Relaxed surfaces of Sr7In3O2 (I4/mmm)

Miller indices refer to the conventional cell with roughly a = 5.2 Å, c = 27.2 Å. A slab's termination, or an adsorbate's site, needn't be the most stable one. Unless it was free, the lattice is the bulk crystal's, which may come from another functional.

A (001) slab (6 In, 4 O and 14 Sr atoms, net moment 1.1 μB), relaxed in r2SCAN with the first 14 atoms held:
24
Lattice="5.0709 0 0 0 5.0709 0 0 0 41.8032" pbc="T T F"
In 0 0 13.631
Sr 2.535 2.535 13.631
O 2.535 2.535 16.162
Sr 2.535 0 16.377
Sr 0 2.535 16.377
In 0 0 18.805
Sr 2.535 2.535 19.562
Sr 0 0 22.241
In 2.535 2.535 22.998
Sr 2.535 0 25.426
Sr 0 2.535 25.426
O 0 0 25.642
Sr 0 0 28.172
In 2.535 2.535 28.172
Sr 2.535 2.535 8.176
In 0 0 8.521
O 2.535 2.535 10.877
Sr 2.535 0 10.951
Sr 0 2.535 10.951
O 0 0 30.927
Sr 2.535 0 30.852
Sr 0 2.535 30.852
In 2.535 2.535 33.282
Sr 0 0 33.627

A (107) slab (24 In, 16 O and 56 Sr atoms, net moment 0.3 μB), relaxed in r2SCAN with the first 38 atoms held:
96
Lattice="5.0709 0 0 0 45.8882 0 0 0 28.2547" pbc="T T F"
Sr 0 13.359 12.003
Sr 2.535 36.303 12.003
O 2.535 13.495 12.17
O 0 36.44 12.17
Sr 0 3.759 12.288
Sr 2.535 26.703 12.288
In 0 17.06 12.521
In 2.535 40.004 12.521
Sr 2.535 7.418 12.753
Sr 0 30.362 12.753
O 2.535 20.625 12.871
O 0 43.569 12.871
Sr 0 20.762 13.038
Sr 2.535 43.706 13.038
In 2.535 1.318 13.309
In 0 24.262 13.309
Sr 2.535 11.397 13.61
Sr 0 34.341 13.61
Sr 2.535 15.099 14.127
Sr 0 38.043 14.127
Sr 2.535 18.801 14.645
Sr 0 41.745 14.645
In 0 5.936 14.946
In 2.535 28.88 14.946
Sr 0 9.436 15.217
Sr 2.535 32.38 15.217
O 2.535 9.573 15.384
O 0 32.517 15.384
Sr 2.535 22.78 15.502
Sr 0 45.725 15.502
In 0 13.138 15.734
In 2.535 36.082 15.734
Sr 2.535 3.495 15.967
Sr 0 26.439 15.967
O 2.535 16.703 16.085
O 0 39.647 16.085
Sr 0 16.84 16.252
Sr 2.535 39.784 16.252
Sr 0 45.354 7.734
Sr 0 3.474 8.083
Sr 2.535 26.66 8.413
In 0 13.386 8.541
In 2.535 36.708 8.533
Sr 2.535 40.478 8.533
Sr 0 17.496 8.681
O 2.535 17.358 9.136
O 0 40.348 9.084
O 0 1.366 9.187
Sr 2.535 30.539 9.43
Sr 0 7.25 9.507
In 0 21.198 9.51
In 2.535 43.973 9.455
Sr 2.535 1.515 9.738
Sr 2.535 11.18 9.679
Sr 0 34.422 9.81
In 2.535 4.979 9.927
In 0 28.319 9.906
Sr 0 24.807 10.03
O 2.535 25.13 10.205
Sr 2.535 15.295 10.278
Sr 0 38.364 10.31
Sr 2.535 19.048 10.821
Sr 0 41.992 10.78
Sr 2.535 22.815 11.428
Sr 0 45.597 11.463
In 0 9.826 11.657
In 2.535 32.855 11.74
In 0 20.287 16.514
In 2.535 43.317 16.598
Sr 2.535 7.545 16.792
Sr 0 30.328 16.827
Sr 0 34.095 17.434
Sr 2.535 11.151 17.474
Sr 2.535 14.778 17.945
Sr 0 37.848 17.977
O 0 28.012 18.05
Sr 2.535 28.335 18.225
In 0 2.275 18.327
In 2.535 24.823 18.349
Sr 2.535 18.721 18.445
Sr 0 5.739 18.517
Sr 0 41.963 18.575
Sr 2.535 0.004 18.748
In 2.535 31.944 18.744
In 0 9.169 18.8
Sr 0 22.603 18.824
O 2.535 5.888 19.068
O 0 35.784 19.118
O 2.535 12.794 19.17
Sr 2.535 35.646 19.574
Sr 0 12.664 19.722
In 0 16.434 19.721
In 2.535 39.757 19.713
Sr 0 26.482 19.842
Sr 2.535 3.78 20.171
Sr 2.535 7.788 20.521

A (107) slab (24 In, 16 O and 56 Sr atoms), relaxed in r2SCAN with the first 40 atoms held:
96
Lattice="5.0709 0 0 0 45.8882 0 0 0 27.7372" pbc="T T F"
Sr 2.535 17.872 11.485
Sr 0 40.816 11.485
O 0 18.009 11.652
O 2.535 40.953 11.652
Sr 2.535 8.272 11.77
Sr 0 31.217 11.77
In 2.535 21.574 12.003
In 0 44.518 12.003
Sr 0 11.931 12.236
Sr 2.535 34.875 12.236
O 2.535 2.195 12.354
O 0 25.139 12.354
Sr 0 2.332 12.521
Sr 2.535 25.276 12.521
In 0 5.831 12.792
In 2.535 28.775 12.792
Sr 0 15.911 13.092
Sr 2.535 38.855 13.092
Sr 0 19.613 13.61
Sr 2.535 42.557 13.61
Sr 2.535 0.37 14.127
Sr 0 23.314 14.127
In 2.535 10.45 14.428
In 0 33.394 14.428
Sr 2.535 13.95 14.699
Sr 0 36.894 14.699
O 0 14.086 14.866
O 2.535 37.031 14.866
Sr 2.535 4.35 14.984
Sr 0 27.294 14.984
In 2.535 17.651 15.217
In 0 40.596 15.217
Sr 0 8.009 15.449
Sr 2.535 30.953 15.449
O 0 21.216 15.567
O 2.535 44.16 15.567
Sr 2.535 21.353 15.734
Sr 0 44.297 15.734
In 0 1.909 16.005
In 2.535 24.853 16.005
Sr 2.535 8.217 7.885
Sr 0 31.161 7.885
In 2.535 18.277 8.025
In 0 41.221 8.025
Sr 2.535 22.05 8.095
Sr 0 44.994 8.095
O 0 21.964 8.601
O 2.535 44.908 8.601
Sr 2.535 12.1 8.9
Sr 0 35.044 8.9
In 0 2.829 9.001
In 2.535 25.774 9.001
Sr 0 15.995 9.284
Sr 2.535 38.939 9.284
In 0 9.883 9.385
In 2.535 32.827 9.385
Sr 0 6.388 9.52
Sr 2.535 29.332 9.52
O 2.535 6.707 9.689
O 0 29.651 9.689
Sr 0 19.946 9.802
Sr 2.535 42.89 9.802
Sr 2.535 0.681 10.282
Sr 0 23.625 10.282
Sr 2.535 4.4 10.921
Sr 0 27.344 10.921
In 2.535 14.416 11.214
In 0 37.36 11.214
Sr 0 12.085 16.285
Sr 2.535 35.029 16.285
Sr 0 15.734 16.938
Sr 2.535 38.678 16.938
Sr 0 19.452 17.477
Sr 2.535 42.396 17.477
In 2.535 6.801 17.796
In 0 29.745 17.796
Sr 2.535 0.627 18.022
Sr 2.535 10.275 18.009
Sr 0 23.571 18.022
Sr 0 33.22 18.009
Sr 0 4.517 18.198
Sr 2.535 27.461 18.198
In 2.535 13.734 18.286
In 0 36.678 18.286
O 0 10.426 18.573
O 0 17.416 18.635
O 2.535 33.37 18.573
O 2.535 40.36 18.635
Sr 2.535 17.229 19.13
Sr 0 40.173 19.13
In 2.535 21.396 19.197
In 0 44.341 19.197
Sr 0 8.301 19.651
Sr 2.535 31.245 19.651
Sr 0 12.342 20.007
Sr 2.535 35.286 20.007
